Relaxed structures: R3m RbIO3(11-20) on P-3m1 MgBr2(0001)

5 cells of RbIO3(11-20) on 12 of MgBr2(0001), with [1-10-4] along [11-20]; the film is strained by +4.7% and +2.7% in the plane and −2.5% along its normal. The learned potential PET-MAD placed the film on the substrate, for up to three pairs of terminations. DFT then relaxed up to 6 Å on each side of the interface, with the rest of the substrate held and the rest of the film rigid, and the same atoms of each slab alone.

The interface (72 Br, 30 I, 36 Mg, 90 O and 30 Rb atoms), relaxed in r2SCAN+rVV10:
258
Lattice="-11.4709 0 0 3.8236 -13.2454 0 0 0 50.4" pbc="T T F"
Br -5.733 -12.14 7.376
Br -1.91 -12.14 7.376
Br 1.914 -12.14 7.376
Br -7.645 -8.829 7.376
Br -3.821 -8.829 7.376
Br 0.002 -8.829 7.376
Br -9.557 -5.518 7.376
Br -5.733 -5.518 7.376
Br -1.91 -5.518 7.376
Br -7.645 -2.206 7.376
Br -3.821 -2.206 7.376
Br 0.002 -2.206 7.376
Mg -3.823 -13.243 8.879
Mg 0 -13.243 8.879
Mg 3.824 -13.243 8.879
Mg -5.735 -9.932 8.879
Mg -1.912 -9.932 8.879
Mg 1.912 -9.932 8.879
Mg -7.647 -6.62 8.879
Mg -3.823 -6.62 8.879
Mg 0 -6.62 8.879
Mg -9.559 -3.309 8.879
Mg -5.735 -3.309 8.879
Mg -1.912 -3.309 8.879
Br -7.645 -11.037 10.374
Br -3.821 -11.037 10.374
Br 0.003 -11.037 10.374
Br -5.733 -7.725 10.374
Br -1.909 -7.725 10.374
Br 1.914 -7.725 10.374
Br -7.645 -4.414 10.374
Br -3.821 -4.414 10.374
Br 0.003 -4.414 10.374
Br -9.557 -1.103 10.374
Br -5.733 -1.103 10.374
Br -1.909 -1.103 10.374
Br -5.735 -12.142 13.634
Br -1.912 -12.142 13.634
Br 1.912 -12.142 13.634
Br -7.647 -8.83 13.634
Br -3.824 -8.83 13.634
Br 0 -8.83 13.634
Br -9.559 -5.519 13.634
Br -5.735 -5.519 13.634
Br -1.912 -5.519 13.634
Br -7.647 -2.208 13.634
Br -3.824 -2.208 13.634
Br 0 -2.208 13.634
Mg -5.735 -9.934 15.131
Mg -1.912 -9.934 15.131
Mg 1.912 -9.934 15.131
Mg -7.647 -6.623 15.131
Mg -3.824 -6.623 15.131
Mg 0 -6.623 15.131
Mg -9.559 -3.311 15.131
Mg -5.735 -3.311 15.131
Mg -1.912 -3.311 15.131
Mg -7.647 0 15.131
Mg -3.824 0 15.131
Mg 0 0 15.131
Br -7.647 -11.038 16.628
Br -3.824 -11.038 16.628
Br 0 -11.038 16.628
Br -5.735 -7.726 16.628
Br -1.912 -7.726 16.628
Br 1.912 -7.726 16.628
Br -7.647 -4.415 16.628
Br -3.824 -4.415 16.628
Br 0 -4.415 16.628
Br -9.559 -1.104 16.628
Br -5.735 -1.104 16.628
Br -1.912 -1.104 16.628
Br 0.013 -8.831 19.829
Br 1.893 -12.162 19.87
Br -5.74 -12.142 19.917
Br -1.954 -12.149 19.865
Br -7.655 -8.836 19.916
Br -3.869 -8.843 19.9
Br -9.545 -5.527 19.891
Br -5.756 -5.519 19.917
Br -1.971 -5.539 19.853
Br -7.672 -2.22 19.915
Br -3.839 -2.221 19.867
Br -0.005 -2.201 19.872
Mg -1.921 -9.931 21.322
Mg -0.023 -6.632 21.318
Mg -1.931 -3.323 21.341
Mg -5.764 -9.94 21.446
Mg 1.892 -9.946 21.369
Mg -7.65 -6.632 21.423
Mg -3.846 -6.638 21.419
Mg -9.592 -3.321 21.405
Mg -5.747 -3.305 21.402
Mg -7.663 -0.012 21.411
Mg -3.84 -0.004 21.36
Mg -0.016 -0.013 21.385
Br -0.04 -11.015 22.822
Br -1.887 -7.757 22.835
Br -0.062 -4.443 22.809
Br -7.698 -11.08 22.883
Br -3.83 -11.043 22.929
Br -5.74 -7.726 22.929
Br 1.885 -7.734 22.909
Br -7.668 -4.415 22.924
Br -3.84 -4.41 22.909
Br -9.582 -1.116 22.925
Br -5.708 -1.085 22.861
Br -1.93 -1.129 22.893
O 0.794 -12.394 25.628
O -6.863 -9.627 25.579
O -3.131 -7.001 25.561
O -6.986 -1.796 25.611
O 0.859 -4.368 25.738
I -0.043 -11.085 26.538
O 1.205 -9.762 26.541
Rb -0.287 -6.992 26.539
Rb -4.114 -1.705 26.539
O -2.602 -12.447 26.551
Rb -7.902 -12.268 26.568
Rb -4.088 -9.622 26.552
I -7.71 -8.377 26.558
O -6.468 -7.051 26.625
I -3.905 -5.722 26.564
Rb -7.885 -4.364 26.61
O -2.612 -4.444 26.603
I -0.04 -3.081 26.62
I -7.733 -0.467 26.566
O -10.295 -1.73 26.66
O -5.467 -11.858 28.147
O -1.666 -9.227 28.143
O -1.693 -1.288 28.141
O 0.152 -11.748 28.207
O -7.503 -9.124 28.192
O -9.335 -6.598 28.152
O -3.683 -6.474 28.193
O -5.461 -3.912 28.156
O -7.503 -1.158 28.221
O 0.125 -3.754 28.287
O 3.029 -12.354 29.598
I -5.971 -10.905 29.614
O -4.627 -9.68 29.627
I -2.151 -8.263 29.61
O -0.802 -7.045 29.607
I -9.805 -5.617 29.613
O -8.445 -4.409 29.602
I -5.974 -2.955 29.619
O -4.634 -1.728 29.633
I -2.154 -0.317 29.61
Rb -2.294 -12.169 29.681
Rb 1.521 -9.518 29.68
Rb -6.12 -6.875 29.695
Rb -2.316 -4.223 29.696
Rb -9.94 -1.557 29.715
O -5.399 -12.002 30.956
O -1.575 -9.353 30.956
O -9.222 -6.704 30.956
O -5.399 -4.055 30.956
O -1.575 -1.406 30.956
O 0.332 -11.991 31.384
O -7.315 -9.342 31.384
O -3.492 -6.693 31.384
O 0.332 -4.044 31.384
O -7.316 -1.395 31.384
O -2.863 -12.183 32.718
Rb 3.459 -12.155 32.718
I -0.263 -10.879 32.715
Rb -4.188 -9.505 32.718
O 0.961 -9.534 32.718
I -7.911 -8.23 32.715
O -6.686 -6.884 32.718
Rb -0.364 -6.856 32.718
I -4.087 -5.581 32.715
Rb -8.012 -4.207 32.718
O -2.863 -4.235 32.718
I -0.263 -2.932 32.715
O -10.51 -1.586 32.718
Rb -4.188 -1.558 32.718
I -7.911 -0.283 32.715
O 0.337 -12.002 34.035
O -7.311 -9.353 34.035
O -3.487 -6.704 34.035
O 0.337 -4.055 34.035
O -7.311 -1.406 34.035
O -5.404 -11.991 34.462
O -1.58 -9.342 34.462
O -9.227 -6.693 34.462
O -5.404 -4.044 34.462
O -1.58 -1.395 34.462
Rb -2.276 -12.155 35.797
O 2.873 -12.183 35.796
I -5.999 -10.879 35.794
O -4.774 -9.534 35.796
Rb 1.547 -9.505 35.797
I -2.175 -8.23 35.794
Rb -6.1 -6.856 35.797
O -0.951 -6.884 35.796
I -9.822 -5.581 35.794
O -8.598 -4.235 35.796
Rb -2.276 -4.207 35.797
I -5.999 -2.932 35.794
Rb -9.924 -1.558 35.797
O -4.774 -1.586 35.796
I -2.175 -0.283 35.794
O -5.399 -12.002 37.114
O -1.575 -9.353 37.114
O -9.222 -6.704 37.114
O -5.399 -4.055 37.114
O -1.575 -1.406 37.114
O 0.332 -11.991 37.541
O -7.315 -9.342 37.541
O -3.492 -6.693 37.541
O 0.332 -4.044 37.541
O -7.316 -1.395 37.541
O -2.721 -12.299 38.887
Rb 3.434 -12.163 38.864
I -0.246 -10.891 38.894
O 1.103 -9.65 38.887
Rb -4.213 -9.514 38.864
I -7.894 -8.242 38.894
O -6.545 -7.001 38.887
Rb -0.389 -6.865 38.864
I -4.07 -5.593 38.894
O -2.721 -4.352 38.887
Rb -8.037 -4.216 38.864
I -0.246 -2.944 38.894
O -10.368 -1.703 38.887
Rb -4.213 -1.567 38.864
I -7.894 -0.295 38.894
O 0.256 -11.867 40.362
O -5.585 -11.803 40.361
O -7.391 -9.217 40.362
O -1.761 -9.154 40.361
O -3.568 -6.568 40.362
O -9.408 -6.505 40.361
O -5.585 -3.856 40.361
O 0.256 -3.919 40.362
O -7.391 -1.27 40.362
O -1.761 -1.207 40.361
O 3.098 -12.356 41.947
Rb -2.191 -12.229 41.925
O -4.549 -9.707 41.947
Rb 1.632 -9.58 41.925
O -0.726 -7.058 41.947
Rb -6.015 -6.931 41.925
O -8.373 -4.409 41.947
Rb -2.191 -4.282 41.925
O -4.549 -1.759 41.947
Rb -9.839 -1.633 41.925
I -5.792 -11.05 42.01
I -1.968 -8.4 42.01
I -9.616 -5.751 42.01
I -5.792 -3.102 42.01
I -1.968 -0.453 42.01
O -4.951 -12.311 43.007
O -1.127 -9.662 43.007
O -8.775 -7.012 43.007
O -4.951 -4.363 43.007
O -1.127 -1.714 43.007

The strained slab of R3m RbIO3(11-20) alone (30 I, 90 O and 30 Rb atoms), relaxed in r2SCAN+rVV10:
150
Lattice="-11.4709 0 0 3.8236 -13.2454 0 0 0 30.72" pbc="T T F"
O 0.734 -12.282 6.635
O -6.913 -9.633 6.636
O -3.089 -6.984 6.636
O 0.734 -4.335 6.634
O -6.913 -1.685 6.635
I -0.08 -11.028 7.634
I -7.727 -8.38 7.635
I -3.904 -5.73 7.634
I -0.08 -3.082 7.634
I -7.727 -0.432 7.635
O -2.649 -12.363 7.699
Rb 3.513 -12.23 7.694
O 1.175 -9.714 7.699
Rb -4.133 -9.582 7.693
O -6.472 -7.066 7.701
Rb -0.31 -6.932 7.694
O -2.65 -4.414 7.697
Rb -7.958 -4.283 7.694
O -10.296 -1.768 7.7
Rb -4.133 -1.635 7.693
O -5.506 -11.867 9.259
O 0.138 -11.786 9.264
O -1.682 -9.218 9.259
O -7.511 -9.139 9.264
O -9.33 -6.569 9.259
O -3.684 -6.486 9.264
O -5.506 -3.92 9.259
O 0.136 -3.841 9.263
O -1.682 -1.271 9.259
O -7.51 -1.19 9.264
O 2.999 -12.329 10.722
I -5.996 -10.902 10.723
O -4.648 -9.68 10.721
I -2.172 -8.253 10.723
O -0.824 -7.031 10.722
I -9.819 -5.604 10.723
O -8.472 -4.382 10.722
I -5.996 -2.954 10.723
O -4.649 -1.733 10.722
I -2.172 -0.306 10.723
Rb -2.314 -12.164 10.778
Rb 1.509 -9.515 10.778
Rb -6.137 -6.866 10.778
Rb -2.314 -4.216 10.779
Rb -9.962 -1.568 10.778
O -5.419 -11.995 12.064
O -1.595 -9.346 12.064
O -9.242 -6.697 12.064
O -5.419 -4.048 12.064
O -1.595 -1.398 12.064
O 0.312 -11.984 12.491
O -7.336 -9.335 12.491
O -3.512 -6.686 12.491
O 0.312 -4.037 12.491
O -7.336 -1.387 12.491
O -2.883 -12.175 13.826
Rb 3.439 -12.147 13.826
I -0.283 -10.872 13.823
Rb -4.208 -9.498 13.826
O 0.941 -9.526 13.826
I -7.931 -8.223 13.823
O -6.706 -6.877 13.826
Rb -0.385 -6.849 13.826
I -4.107 -5.574 13.823
Rb -8.032 -4.2 13.826
O -2.883 -4.228 13.826
I -0.283 -2.924 13.823
O -10.53 -1.579 13.826
Rb -4.208 -1.551 13.826
I -7.931 -0.275 13.823
O 0.317 -11.995 15.143
O -7.331 -9.346 15.143
O -3.507 -6.697 15.143
O 0.317 -4.048 15.143
O -7.331 -1.398 15.143
O -5.424 -11.984 15.57
O -1.6 -9.335 15.57
O -9.247 -6.686 15.57
O -5.424 -4.037 15.57
O -1.6 -1.387 15.57
O 2.853 -12.175 16.904
Rb -2.296 -12.147 16.904
I -6.019 -10.872 16.901
O -4.795 -9.526 16.904
Rb 1.527 -9.498 16.904
I -2.195 -8.223 16.901
O -0.971 -6.877 16.904
Rb -6.12 -6.849 16.904
I -9.843 -5.574 16.901
O -8.618 -4.228 16.904
Rb -2.296 -4.2 16.904
I -6.019 -2.924 16.901
Rb -9.944 -1.551 16.904
O -4.795 -1.579 16.904
I -2.195 -0.275 16.901
O -5.419 -11.995 18.221
O -1.595 -9.346 18.221
O -9.242 -6.697 18.221
O -5.419 -4.048 18.221
O -1.595 -1.398 18.221
O 0.312 -11.984 18.649
O -7.336 -9.335 18.649
O -3.512 -6.686 18.649
O 0.312 -4.037 18.649
O -7.336 -1.387 18.649
O -2.741 -12.292 19.995
Rb 3.414 -12.156 19.972
I -0.267 -10.884 20.002
O 1.083 -9.643 19.995
Rb -4.233 -9.507 19.972
I -7.914 -8.235 20.002
O -6.565 -6.994 19.995
Rb -0.409 -6.858 19.972
I -4.09 -5.586 20.002
O -2.741 -4.345 19.995
Rb -8.057 -4.209 19.972
I -0.267 -2.937 20.002
O -10.388 -1.696 19.995
Rb -4.233 -1.56 19.972
I -7.914 -0.287 20.002
O 0.236 -11.859 21.47
O -5.605 -11.796 21.469
O -7.411 -9.21 21.47
O -1.781 -9.147 21.469
O -3.588 -6.561 21.47
O -9.428 -6.498 21.469
O 0.236 -3.912 21.47
O -5.605 -3.849 21.469
O -7.411 -1.263 21.47
O -1.781 -1.2 21.469
Rb -2.212 -12.222 23.033
Rb 1.612 -9.573 23.033
Rb -6.035 -6.924 23.033
Rb -2.212 -4.275 23.033
Rb -9.859 -1.626 23.033
O 3.078 -12.349 23.055
I -5.812 -11.042 23.118
O -4.569 -9.7 23.055
I -1.989 -8.393 23.118
O -0.746 -7.05 23.055
I -9.636 -5.744 23.118
O -8.393 -4.401 23.055
I -5.812 -3.095 23.118
O -4.569 -1.752 23.055
I -1.989 -0.446 23.118
O -4.971 -12.303 24.115
O -1.147 -9.654 24.115
O -8.795 -7.005 24.115
O -4.971 -4.356 24.115
O -1.147 -1.707 24.115
